Relaxed structures: Ccce AuSn4(010) on Fm-3m PtIn2(110)

2 cells of AuSn4(010) on 3 of PtIn2(110), with [001] along [001]; the film is strained by +3.7% and −2.0% in the plane and −0.6% along its normal. The learned potential PET-MAD placed the film on the substrate, for up to three pairs of terminations. DFT then relaxed up to 6 Å on each side of the interface, with the rest of the substrate held and the rest of the film rigid, and the same atoms of each slab alone.

The interface (8 Au, 36 In, 18 Pt and 32 Sn atoms), relaxed in r2SCAN+rVV10:
94
Lattice="0 6.3868 0 -13.5483 0 0 0 0 38.4" pbc="T T F"
In -9.034 1.643 7.666
In -4.518 1.643 7.666
In -0.002 1.643 7.666
In -9.034 4.732 7.667
In -4.518 4.732 7.667
In -0.002 4.732 7.667
Pt -11.292 3.189 7.78
Pt -6.776 3.189 7.78
Pt -2.26 3.189 7.78
In -11.289 4.801 9.949
In -6.773 4.801 9.949
In -2.257 4.801 9.949
Pt -9.033 6.383 9.908
Pt -4.517 6.383 9.908
Pt -0.001 6.383 9.908
In -11.292 1.582 9.954
In -6.776 1.582 9.954
In -2.26 1.582 9.954
In -9.032 1.597 12.182
In -4.516 1.597 12.182
In 0 1.597 12.182
Pt -11.29 3.193 12.182
Pt -6.774 3.193 12.182
Pt -2.258 3.193 12.182
In -9.032 4.79 12.182
In -4.516 4.79 12.182
In 0 4.79 12.182
Pt -13.545 0.002 14.445
In -11.286 1.594 14.439
In -6.781 1.59 14.433
In -2.245 1.598 14.43
In -11.287 4.796 14.441
In -6.774 4.794 14.438
In -2.245 4.799 14.429
Pt -9.028 6.383 14.439
Pt -4.507 6.383 14.405
In -4.501 1.624 16.609
In -4.506 4.773 16.639
In -13.54 1.589 16.694
In -9.044 1.584 16.694
Pt -11.29 3.197 16.693
Pt -6.787 3.187 16.685
Pt -2.226 3.206 16.686
In -13.535 4.822 16.716
In -9.027 4.8 16.704
Pt -4.452 6.379 18.819
In -6.78 1.542 18.864
In -11.309 1.574 18.876
In -2.232 1.628 18.912
In -11.299 4.808 18.895
In -6.709 4.784 18.921
In -2.24 4.783 18.935
Pt -9.039 6.368 19.026
Pt -0.007 0.025 19.082
Au -4.599 2.246 20.543
Au -11.33 3.165 21.253
Sn -9.261 1.367 21.402
Sn -9.08 4.767 21.354
Sn -13.477 4.858 21.387
Sn -13.498 1.451 21.484
Sn -3.87 5.979 21.499
Sn -2.353 3.162 21.803
Sn -6.207 4.167 21.92
Sn -6.506 1.061 22.194
Sn -2.482 0.698 24.246
Sn -10.323 3.972 24.296
Sn -9.338 0.81 24.425
Sn -12.639 1.844 24.447
Sn -0.147 5.026 24.438
Sn -3.429 3.949 24.528
Sn -7.082 5.109 24.632
Sn -5.684 1.967 24.774
Au -8.079 2.851 26.049
Au -1.305 2.851 26.049
Au -11.467 6.042 26.007
Au -4.693 6.042 26.007
Sn -10.346 1.819 27.535
Sn -3.572 1.819 27.535
Sn -12.588 3.889 27.539
Sn -5.814 3.889 27.539
Sn -6.933 0.685 27.555
Sn -0.159 0.685 27.555
Sn -9.223 5.024 27.561
Sn -2.449 5.024 27.561
Sn -12.919 1.413 30.361
Sn -10.038 1.411 30.427
Sn -6.145 1.413 30.361
Sn -3.264 1.411 30.427
Sn -12.902 4.273 30.433
Sn -10.025 4.27 30.362
Sn -6.128 4.273 30.433
Sn -3.251 4.27 30.362
Au -8.084 6.036 30.757
Au -1.31 6.036 30.757

The strained slab of Ccce AuSn4(010) alone (8 Au and 32 Sn atoms), relaxed in r2SCAN+rVV10:
40
Lattice="0 6.3868 0 -13.5483 0 0 0 0 23.04" pbc="T T F"
Au -11.475 2.832 6.782
Au -4.7 2.833 6.781
Sn -9.531 1.07 7.126
Sn -2.757 1.071 7.126
Sn -13.419 4.593 7.129
Sn -6.644 4.594 7.129
Sn -13.42 1.073 7.244
Sn -6.646 1.074 7.244
Sn -9.53 4.591 7.247
Sn -2.756 4.591 7.248
Sn -9.195 0.691 10.009
Sn -2.421 0.691 10.009
Sn -12.613 1.799 10.036
Sn -5.839 1.799 10.036
Sn -10.332 3.875 10.04
Sn -3.558 3.875 10.04
Sn -6.977 4.982 10.01
Sn -0.203 4.983 10.01
Au -8.086 2.837 11.55
Au -1.312 2.837 11.55
Au -11.474 6.028 11.508
Au -4.7 6.028 11.508
Sn -10.353 1.805 13.036
Sn -3.579 1.805 13.036
Sn -12.595 3.875 13.04
Sn -5.821 3.875 13.04
Sn -6.94 0.671 13.056
Sn -0.166 0.671 13.056
Sn -9.23 5.01 13.061
Sn -2.456 5.01 13.061
Sn -12.926 1.399 15.862
Sn -10.045 1.397 15.928
Sn -6.152 1.399 15.862
Sn -3.271 1.397 15.928
Sn -12.909 4.259 15.934
Sn -10.032 4.256 15.863
Sn -6.135 4.259 15.934
Sn -3.258 4.256 15.863
Au -8.091 6.022 16.258
Au -1.317 6.022 16.258
